Relaxed structures: Fd-3m ZrW2(110) on Pnma GdAlO3(001)

1 cell of ZrW2(110) on 1 of GdAlO3(001), with [1-10] along [100]; the film is strained by −1.9% and −2.7% in the plane and +1.8% along its normal. The learned potential PET-MAD placed the film on the substrate, for up to three pairs of terminations. DFT then relaxed up to 6 Å on each side of the interface, with the rest of the substrate held and the rest of the film rigid, and the same atoms of each slab alone.

The interface (14 Al, 14 Gd, 42 O, 20 W and 10 Zr atoms), relaxed in r2SCAN+rVV10:
100
Lattice="5.2782 0 0 0 7.4027 0 0 0 44.8" pbc="T T F"
O 1.695 0.127 6.734
O 1.694 3.576 6.733
O 5.275 5.552 7.276
Gd 2.411 5.554 7.533
Gd 2.723 1.854 7.567
Al 0.14 3.751 7.703
Al 0.14 7.353 7.703
O 5.061 1.851 7.779
O 3.755 3.978 8.663
O 3.757 7.125 8.665
O 1.066 7.119 9.249
O 1.065 3.982 9.251
O 2.49 1.85 9.782
Gd 4.994 5.552 10.142
Al 2.64 0.002 10.21
Al 2.64 3.698 10.21
Gd 0.226 1.851 10.278
O 2.766 5.551 10.635
O 4.163 0.331 11.3
O 4.163 3.369 11.299
O 1.548 0.32 11.743
O 1.548 3.381 11.743
O 0.082 5.552 12.408
Al 0 0 12.805
Gd 2.854 1.851 12.755
Al 0 3.701 12.805
Gd 2.424 5.552 12.854
O 5.196 1.851 13.201
O 3.769 4.001 13.922
O 3.769 7.103 13.922
O 1.13 4.001 14.294
O 1.13 7.103 14.294
O 2.557 1.851 15.015
Al 2.639 0 15.412
Al 2.639 3.701 15.412
Gd 5.063 5.552 15.362
Gd 0.215 1.851 15.461
O 2.721 5.552 15.808
O 4.148 0.3 16.53
O 4.148 3.401 16.53
O 1.509 0.3 16.901
O 1.509 3.401 16.901
O 0.082 5.552 17.622
Al 0 0 18.019
Gd 2.854 1.851 17.969
Al 0 3.701 18.019
Gd 2.424 5.552 18.069
O 5.196 1.851 18.416
O 3.764 3.987 19.131
O 3.75 7.112 19.119
O 1.122 3.993 19.521
O 1.114 7.112 19.526
O 2.523 1.855 20.225
Gd 5.041 5.548 20.55
Al 2.62 0.027 20.637
Al 2.648 3.675 20.642
Gd 0.21 1.868 20.665
O 2.709 5.548 20.973
O 4.136 0.309 21.678
O 4.181 3.397 21.731
O 1.492 0.314 22.209
O 1.504 3.408 22.178
O 0.081 5.599 22.844
Al 5.124 0.001 23.149
Gd 2.406 5.56 23.206
Al 5.277 3.723 23.272
Gd 2.747 1.918 23.468
O 5.256 1.758 23.805
O 3.675 3.941 24.128
O 3.576 7.24 24.221
Zr 0.205 1.631 26.045
W 4.138 4.249 26.028
W 1.408 4.362 26.135
Zr 2.897 7.056 26.203
W 2.824 2.484 27.387
W 0.202 6.21 27.445
W 1.52 0.646 28.808
W 4.16 0.648 28.801
Zr 0.197 3.422 28.794
Zr 2.839 5.242 28.823
W 2.833 2.491 30.183
W 0.199 6.183 30.188
Zr 0.196 1.56 31.567
W 1.516 4.336 31.567
W 4.154 4.336 31.567
Zr 2.835 7.113 31.567
W 2.835 2.487 32.937
W 0.196 6.186 32.935
W 1.517 0.633 34.296
W 4.156 0.634 34.295
Zr 0.195 3.404 34.32
Zr 2.835 5.266 34.319
W 2.838 2.489 35.672
W 0.199 6.181 35.672
Zr 0.201 1.583 36.97
Zr 2.839 7.085 36.97
W 1.52 4.331 37.125
W 4.159 4.331 37.129
W 2.84 2.281 38.179
W 0.204 6.391 38.174

The strained slab of Fd-3m ZrW2(110) alone (20 W and 10 Zr atoms), relaxed in r2SCAN+rVV10:
30
Lattice="5.2782 0 0 0 7.4027 0 0 0 25.6" pbc="T T F"
Zr 0.013 1.499 6.808
W 1.333 4.2 6.758
W 3.972 4.2 6.759
Zr 2.652 6.901 6.809
W 2.652 2.353 8.042
W 0.013 6.048 8.042
W 1.332 0.499 9.419
W 3.971 0.499 9.419
Zr 0.012 3.301 9.42
Zr 2.652 5.099 9.42
W 2.651 2.347 10.821
W 0.012 6.053 10.82
Zr 0.012 1.424 12.187
W 1.332 4.2 12.187
W 3.97 4.2 12.187
Zr 2.652 6.977 12.187
W 2.651 2.351 13.557
W 0.012 6.05 13.555
W 1.333 0.497 14.916
W 3.972 0.498 14.915
Zr 0.012 3.268 14.94
Zr 2.651 5.129 14.939
W 2.654 2.353 16.292
W 0.015 6.045 16.292
Zr 0.018 1.447 17.59
Zr 2.656 6.949 17.59
W 1.336 4.195 17.745
W 3.975 4.195 17.749
W 2.656 2.145 18.799
W 0.02 6.255 18.794

The interface (14 Al, 14 Gd, 42 O, 20 W and 10 Zr atoms), relaxed in r2SCAN+rVV10:
100
Lattice="5.2782 0 0 0 7.4027 0 0 0 44.8" pbc="T T F"
O 1.695 0.127 6.663
O 1.694 3.576 6.662
O 5.275 5.552 7.206
Gd 2.723 1.854 7.497
Gd 2.411 5.554 7.463
Al 0.14 3.751 7.632
Al 0.14 7.353 7.633
O 5.061 1.851 7.708
O 3.755 3.978 8.592
O 3.757 7.125 8.594
O 1.065 3.982 9.18
O 1.066 7.119 9.179
O 2.49 1.85 9.711
Al 2.64 0.002 10.139
Al 2.64 3.698 10.14
Gd 4.994 5.552 10.072
Gd 0.226 1.851 10.207
O 2.766 5.551 10.564
O 4.163 0.331 11.229
O 4.163 3.369 11.229
O 1.548 0.32 11.672
O 1.548 3.381 11.673
O 0.082 5.552 12.337
Al 0 0 12.734
Gd 2.854 1.851 12.684
Al 0 3.701 12.734
Gd 2.424 5.552 12.784
O 5.196 1.851 13.131
O 3.769 4.001 13.852
O 3.769 7.103 13.852
O 1.13 4.001 14.223
O 1.13 7.103 14.223
O 2.557 1.851 14.944
Al 2.639 0 15.341
Al 2.639 3.701 15.341
Gd 5.063 5.552 15.291
Gd 0.215 1.851 15.391
O 2.721 5.552 15.738
O 4.148 0.3 16.459
O 4.148 3.401 16.459
O 1.509 0.3 16.83
O 1.509 3.401 16.83
O 0.082 5.552 17.551
Al 0 0 17.948
Gd 2.854 1.851 17.898
Al 0 3.701 17.948
Gd 2.424 5.552 17.998
O 5.196 1.851 18.345
O 3.758 3.999 19.048
O 3.758 7.103 19.044
O 1.127 3.977 19.465
O 1.129 7.125 19.463
O 2.555 1.844 20.148
Gd 5.03 5.555 20.463
Al 2.67 0.038 20.597
Gd 0.247 1.841 20.558
Al 2.655 3.659 20.597
O 2.691 5.554 20.927
O 4.263 0.238 21.57
O 4.216 3.442 21.581
O 1.57 0.32 22.186
O 1.58 3.355 22.176
O 0.063 5.476 22.787
Al 5.23 3.589 23.036
Al 5.235 0.15 23.111
Gd 2.409 5.572 23.162
O 5.195 1.906 23.695
Gd 2.552 1.824 23.811
O 3.728 7.151 24.086
O 3.692 3.939 24.368
W 5.162 5.517 24.941
Zr 5.103 2.639 26.114
W 1.158 7.235 26.237
W 3.77 7.289 26.218
Zr 2.483 4.474 26.265
W 2.462 1.715 27.452
W 5.108 5.401 27.643
Zr 5.099 0.791 28.938
W 1.145 3.527 28.928
W 3.78 3.529 28.92
Zr 2.474 6.349 28.953
W 2.466 1.708 30.322
W 5.108 5.403 30.332
Zr 5.107 2.627 31.698
Zr 2.467 4.477 31.698
W 1.147 7.253 31.698
W 3.787 7.253 31.697
W 2.469 1.694 33.056
W 5.107 5.406 33.064
Zr 5.106 0.782 34.449
W 1.161 3.528 34.431
W 3.778 3.527 34.432
Zr 2.47 6.35 34.441
W 5.111 5.405 35.75
W 2.471 1.678 35.877
Zr 2.475 4.529 37.045
Zr 5.107 2.668 37.063
W 1.169 7.275 37.184
W 3.767 7.274 37.189
W 5.107 5.366 38.251

The strained slab of Fd-3m ZrW2(110) alone (20 W and 10 Zr atoms), relaxed in r2SCAN+rVV10:
30
Lattice="5.2782 0 0 0 7.4027 0 0 0 26.88" pbc="T T F"
W 5.081 5.325 6.824
W 1.134 7.223 7.945
W 3.749 7.224 7.944
Zr 5.081 2.6 7.963
Zr 2.441 4.489 8.025
W 2.442 1.632 9.248
W 5.08 5.354 9.362
Zr 5.08 0.729 10.666
W 1.126 3.489 10.684
W 3.757 3.489 10.684
Zr 2.441 6.296 10.684
W 2.441 1.643 12.065
W 5.08 5.349 12.074
Zr 5.08 2.57 13.44
Zr 2.441 4.419 13.44
W 1.121 7.195 13.44
W 3.761 7.195 13.439
W 2.442 1.637 14.798
W 5.081 5.348 14.806
Zr 5.079 0.724 16.191
W 1.134 3.47 16.173
W 3.752 3.47 16.174
Zr 2.443 6.292 16.183
W 5.085 5.347 17.492
W 2.445 1.62 17.619
Zr 5.081 2.61 18.805
Zr 2.449 4.472 18.787
W 1.143 7.217 18.926
W 3.741 7.217 18.931
W 5.081 5.309 19.993

The interface (14 Al, 14 Gd, 42 O, 20 W and 10 Zr atoms), relaxed in r2SCAN+rVV10:
100
Lattice="5.2782 0 0 0 7.4027 0 0 0 44.8" pbc="T T F"
O 3.378 0.113 6.651
O 1.691 3.63 6.722
O 0.135 5.649 7.241
Gd 2.731 1.985 7.619
Gd 2.456 5.678 7.56
Al 0.186 3.82 7.713
Al 4.938 7.352 7.681
O 5.171 1.842 7.846
O 3.771 4.01 8.6
O 3.861 6.978 9.036
O 1.198 7.168 9.027
O 1.074 3.962 9.293
O 2.558 1.867 9.848
Gd 5.085 5.562 10.242
Gd 0.225 1.841 10.29
Al 2.645 3.71 10.283
Al 2.641 7.399 10.29
O 2.719 5.529 10.733
O 4.194 3.397 11.33
O 4.126 0.362 11.442
O 1.488 0.312 11.734
O 1.554 3.372 11.811
O 0.082 5.552 12.479
Gd 2.854 1.851 12.826
Al 0 0 12.876
Al 0 3.701 12.876
Gd 2.424 5.552 12.925
O 5.196 1.851 13.273
O 3.769 4.001 13.994
O 3.769 7.103 13.994
O 1.13 4.001 14.365
O 1.13 7.103 14.365
O 2.557 1.851 15.086
Gd 5.063 5.552 15.433
Al 2.639 0 15.483
Gd 0.215 1.851 15.533
Al 2.639 3.701 15.483
O 2.721 5.552 15.88
O 4.148 0.3 16.601
O 4.148 3.401 16.601
O 1.509 0.3 16.972
O 1.509 3.401 16.972
O 0.082 5.552 17.693
Gd 2.854 1.851 18.04
Al 0 0 18.09
Al 0 3.701 18.09
Gd 2.424 5.552 18.14
O 5.196 1.851 18.487
O 3.763 4.003 19.195
O 3.804 7.113 19.261
O 1.153 7.085 19.538
O 1.115 3.971 19.608
O 2.593 1.86 20.289
Al 2.616 0.019 20.706
Gd 0.154 1.861 20.729
Al 2.653 3.676 20.716
Gd 5.061 5.537 20.653
O 2.686 5.54 21.068
O 4.218 3.442 21.772
O 4.013 0.249 22.013
O 1.396 0.402 22.036
O 1.512 3.383 22.285
O 0.106 5.596 22.963
Al 0.135 0.013 23.246
Gd 2.447 5.516 23.329
Al 5.272 3.706 23.373
Gd 2.733 1.845 23.51
O 5.045 1.705 23.876
O 3.65 3.873 24.166
O 1.594 0.004 24.507
Zr 0.036 1.463 26.082
W 3.891 4.211 26.096
W 1.235 4.193 26.288
Zr 2.555 6.942 26.316
W 2.639 2.349 27.48
W 5.24 6.067 27.537
W 1.305 0.51 28.906
W 3.946 0.521 28.889
Zr 5.259 3.277 28.902
Zr 2.613 5.118 28.935
W 2.623 2.357 30.282
W 5.267 6.056 30.285
Zr 5.263 1.426 31.666
W 1.305 4.202 31.665
W 3.943 4.202 31.666
Zr 2.624 6.979 31.666
W 2.624 2.353 33.035
W 5.263 6.052 33.034
W 1.306 0.499 34.394
W 3.945 0.5 34.394
Zr 5.263 3.269 34.419
Zr 2.624 5.131 34.417
W 2.627 2.355 35.771
W 5.266 6.047 35.771
Zr 5.269 1.449 37.069
Zr 2.628 6.951 37.068
W 1.309 4.197 37.224
W 3.948 4.197 37.228
W 2.629 2.147 38.278
W 5.271 6.257 38.273
